Relaxed structures from a DFT study of one H2S molecule on free-standing graphene with a six-atom hole (one ring) whose 6 rim atoms are replaced by O

They can include metastable forms, forms that only their symmetry keeps from distorting, and reference structures, such as a clean host or a free molecule. Many lattices were held, and may come from another functional. Learned potentials proposed many of the starting structures, and made any amorphous part.

A sheet (60 C, 2 H, 6 O and 1 S atoms), relaxed in r2SCAN+rVV10:
69
Lattice="14.7365 0 0 -7.3683 12.7622 0 0 0 14" pbc="T T F"
C 3.644 0.701 5.778
C 6.125 0.704 5.784
C 8.607 0.704 5.784
C 11.087 0.699 5.781
O 2.445 1.408 5.767
C 4.888 1.4 5.782
C 7.366 1.418 5.785
C 9.845 1.4 5.784
O 12.29 1.409 5.781
O -0.004 2.821 5.766
C 2.429 2.801 5.779
C 4.899 2.827 5.783
C 7.366 2.826 5.785
C 9.833 2.826 5.784
C 12.303 2.805 5.78
C -1.215 3.507 5.777
C 1.211 3.505 5.779
C 3.657 3.53 5.784
C 6.125 3.535 5.785
C 8.607 3.535 5.785
C 11.074 3.53 5.783
C -1.232 4.934 5.781
C 1.228 4.932 5.783
C 3.674 4.949 5.786
C 11.058 4.949 5.784
C 6.132 4.964 5.786
C 8.6 4.964 5.785
C -2.453 5.657 5.783
C -0.002 5.656 5.782
C 2.449 5.656 5.786
C 4.912 5.668 5.787
C 7.366 5.683 5.785
C 9.819 5.668 5.785
C -2.456 7.089 5.784
C -0.002 7.073 5.784
C 2.452 7.088 5.787
C 4.915 7.1 5.787
C 7.366 7.1 5.784
C 9.817 7.099 5.785
C -3.694 7.807 5.784
C -1.236 7.792 5.785
C 1.232 7.792 5.785
C 3.69 7.807 5.787
C 6.136 7.824 5.785
C 8.596 7.822 5.783
C -3.711 9.226 5.784
C -1.243 9.221 5.785
C 1.239 9.221 5.785
C 3.707 9.226 5.784
C 8.579 9.249 5.78
C 6.153 9.251 5.781
C -2.469 9.929 5.785
C -0.002 9.93 5.785
C 2.466 9.929 5.784
O 7.367 9.935 5.771
C -4.939 9.951 5.782
C 4.935 9.954 5.781
O -4.926 11.348 5.782
C -0.002 11.338 5.785
O 4.92 11.348 5.769
C -2.48 11.356 5.784
C 2.476 11.356 5.782
C -3.723 12.057 5.781
C -1.243 12.052 5.784
C 1.239 12.052 5.784
C 3.72 12.055 5.779
H 13.923 0.508 7.293
H -6.533 12.295 7.296
S 0.011 0.023 8.234

A sheet (60 C, 2 H, 6 O and 1 S atoms), relaxed in r2SCAN+rVV10:
69
Lattice="14.7365 0 0 -7.3683 12.7622 0 0 0 14" pbc="T T F"
C 3.651 0.707 5.783
C 6.131 0.71 5.789
C 8.614 0.71 5.788
C 11.093 0.705 5.784
O 2.451 1.414 5.772
C 4.895 1.406 5.787
C 7.373 1.424 5.789
C 9.851 1.405 5.787
O 12.296 1.414 5.783
O 0.003 2.827 5.771
C 2.436 2.807 5.785
C 4.905 2.832 5.788
C 7.372 2.832 5.789
C 9.84 2.832 5.788
C 12.309 2.811 5.784
C -1.209 3.513 5.781
C 1.218 3.511 5.785
C 3.663 3.535 5.789
C 6.132 3.541 5.79
C 8.613 3.541 5.789
C 11.081 3.536 5.787
C -1.225 4.939 5.786
C 1.234 4.938 5.789
C 3.68 4.955 5.793
C 6.138 4.969 5.791
C 8.607 4.969 5.789
C 11.065 4.955 5.788
C -2.446 5.662 5.788
C 0.005 5.662 5.788
C 2.455 5.662 5.793
C 4.919 5.673 5.793
C 7.372 5.689 5.79
C 9.826 5.673 5.789
C -2.449 7.094 5.789
C 0.005 7.078 5.79
C 2.458 7.094 5.793
C 4.922 7.105 5.793
C 7.372 7.106 5.788
C 9.823 7.105 5.788
C -3.688 7.812 5.788
C -1.229 7.798 5.79
C 1.239 7.798 5.791
C 3.697 7.813 5.793
C 6.143 7.83 5.789
C 8.602 7.828 5.787
C -3.704 9.231 5.788
C -1.236 9.227 5.79
C 1.245 9.227 5.79
C 3.714 9.232 5.789
C 6.159 9.256 5.785
C 8.586 9.255 5.782
C -2.463 9.935 5.789
C 0.005 9.936 5.79
C 2.472 9.935 5.788
O 7.374 9.94 5.772
C -4.932 9.957 5.785
C 4.941 9.96 5.785
C 0.004 11.344 5.789
O -4.919 11.353 5.784
C -2.474 11.362 5.788
C 2.482 11.361 5.786
O 4.926 11.354 5.772
C -3.716 12.063 5.785
C -1.237 12.057 5.789
C 1.246 12.057 5.788
C 3.726 12.06 5.782
H 13.917 0.476 7.283
H -6.534 12.27 7.297
S -7.367 12.758 8.229

A sheet (60 C, 2 H, 6 O and 1 S atoms), relaxed in r2SCAN+rVV10:
69
Lattice="14.7365 0 0 -7.3683 12.7622 0 0 0 14" pbc="T T F"
S -7.279 12.703 5.816
H 13.727 0.7 5.921
H -7.147 12.628 7.148
C 3.648 0.707 8.167
C 6.129 0.711 8.159
C 8.612 0.711 8.159
C 11.092 0.706 8.162
O 2.449 1.415 8.183
C 4.892 1.407 8.162
C 7.371 1.424 8.158
C 9.849 1.406 8.16
O 12.295 1.415 8.161
O 0.001 2.827 8.174
C 2.434 2.808 8.167
C 4.903 2.833 8.162
C 7.37 2.833 8.159
C 9.838 2.833 8.159
C 12.307 2.81 8.162
C -1.211 3.513 8.165
C 1.216 3.512 8.164
C 3.662 3.536 8.162
C 6.13 3.541 8.16
C 8.611 3.541 8.159
C 11.079 3.537 8.16
C -1.227 4.94 8.161
C 1.232 4.939 8.16
C 3.678 4.956 8.158
C 6.136 4.97 8.16
C 8.604 4.97 8.16
C 11.063 4.956 8.159
C -2.448 5.663 8.159
C 0.003 5.662 8.16
C 2.453 5.663 8.158
C 4.917 5.674 8.158
C 7.37 5.69 8.161
C 9.824 5.674 8.16
C -2.451 7.095 8.158
C 0.002 7.079 8.158
C 2.456 7.095 8.157
C 4.92 7.106 8.159
C 7.37 7.107 8.163
C 9.821 7.106 8.16
C -3.69 7.813 8.159
C -1.232 7.799 8.158
C 1.237 7.799 8.158
C 3.695 7.813 8.159
C 6.141 7.83 8.163
C 8.6 7.829 8.164
C -3.706 9.233 8.16
C -1.238 9.228 8.157
C 1.243 9.228 8.159
C 3.711 9.233 8.162
C 6.157 9.257 8.169
C 8.584 9.256 8.169
C -2.465 9.936 8.158
C 0.002 9.936 8.158
C 2.47 9.936 8.161
O 7.371 9.941 8.184
C -4.934 9.959 8.164
C 4.939 9.961 8.167
C 0.002 11.345 8.158
O -4.922 11.354 8.164
C -2.477 11.363 8.159
C 2.481 11.362 8.162
O 4.924 11.354 8.18
C -3.72 12.063 8.163
C -1.239 12.058 8.158
C 1.244 12.058 8.159
C 3.725 12.061 8.167
